Relaxed structures from a DFT study of gaseous YCl2(OiPr); name: dichloro(isopropoxo)yttrium

They can include metastable forms and fragments. An ion may have rearranged or come apart. Learned potentials proposed many of the starting structures.

The neutral form of YCl2(OiPr) (3 C, 2 Cl, 7 H, 1 O and 1 Y atoms, singlet), relaxed in ωB97X-D3(BJ):
14
pbc="F F F"
Y -1.069 0.124 2.569
Cl -2.995 1.49 3.278
Cl 0.033 -1.513 4.048
C 1.615 0.064 -0.578
C 0.139 0.448 -0.583
C -0.683 -0.423 -1.529
O -0.384 0.349 0.726
H 2.054 0.171 -1.583
H 2.181 0.707 0.115
H 1.735 -0.983 -0.256
H 0.046 1.502 -0.904
H -0.607 -1.482 -1.233
H -0.322 -0.327 -2.565
H -1.743 -0.126 -1.504

The cation of YCl2(OiPr) (3 C, 2 Cl, 7 H, 1 O and 1 Y atoms, charge +1, doublet), relaxed in ωB97X-D3(BJ):
14
pbc="F F F"
Y -1.032 0.481 2.525
Cl -3.322 0.144 1.983
Cl 0.287 -1.474 2.881
C 1.678 0.142 -0.457
C 0.143 0.658 -0.58
C -0.787 -0.462 -0.998
O -0.093 1.173 0.644
H 1.915 -0.213 -1.471
H 2.332 0.973 -0.167
H 1.708 -0.676 0.274
H 0.245 1.486 -1.312
H -0.738 -1.304 -0.287
H -0.511 -0.837 -1.994
H -1.823 -0.091 -1.042

The anion of YCl2(OiPr) (3 C, 2 Cl, 7 H, 1 O and 1 Y atoms, charge -1, doublet), relaxed in ωB97X-D3(BJ):
14
pbc="F F F"
Y -0.009 -2.563 1.263
Cl 2.357 -3.416 1.536
Cl -1.285 -3.785 -0.546
C -1.345 1.178 -0.062
C 0.051 0.716 0.363
C 1.044 0.79 -0.8
O -0.002 -0.577 0.871
H -1.729 0.521 -0.861
H -2.039 1.117 0.791
H -1.333 2.218 -0.434
H 0.409 1.404 1.16
H 0.707 0.134 -1.621
H 1.139 1.82 -1.188
H 2.036 0.443 -0.472

The neutral form of YCl(OiPr) (3 C, 1 Cl, 7 H, 1 O and 1 Y atoms, doublet), relaxed in ωB97X-D3(BJ):
13
pbc="F F F"
Y 0.167 2.864 -1.054
Cl -0.68 2.663 -3.344
C 0.961 -1.003 -0.362
C 0.338 -0.034 0.637
C -1.088 -0.426 1.012
O 0.345 1.274 0.1
H 1.004 -2.024 0.051
H 1.985 -0.69 -0.617
H 0.364 -1.029 -1.289
H 0.956 -0.021 1.555
H -1.113 -1.424 1.478
H -1.514 0.299 1.722
H -1.724 -0.449 0.112

The cation of YCl(OiPr) (3 C, 1 Cl, 7 H, 1 O and 1 Y atoms, charge +1, singlet), relaxed in ωB97X-D3(BJ):
13
pbc="F F F"
Y 0.141 2.863 -0.981
Cl -0.504 2.339 -3.205
C 0.956 -0.935 -0.402
C 0.317 -0.033 0.64
C -1.107 -0.428 0.995
O 0.308 1.326 0.134
H 1.013 -1.968 -0.025
H 1.98 -0.606 -0.637
H 0.359 -0.942 -1.328
H 0.938 -0.005 1.551
H -1.12 -1.438 1.431
H -1.539 0.265 1.734
H -1.742 -0.439 0.094

The anion of YCl(OiPr) (3 C, 1 Cl, 7 H, 1 O and 1 Y atoms, charge -1, singlet), relaxed in ωB97X-D3(BJ):
13
pbc="F F F"
Y 0.318 2.862 -1.154
Cl -1.181 3.083 -3.168
C 1.036 -1.12 -0.248
C 0.362 -0.044 0.606
C -1.098 -0.397 0.903
O 0.445 1.196 -0.02
H 1.025 -2.103 0.255
H 2.081 -0.838 -0.454
H 0.514 -1.213 -1.215
H 0.903 0.008 1.576
H -1.181 -1.357 1.442
H -1.56 0.394 1.516
H -1.665 -0.47 -0.04
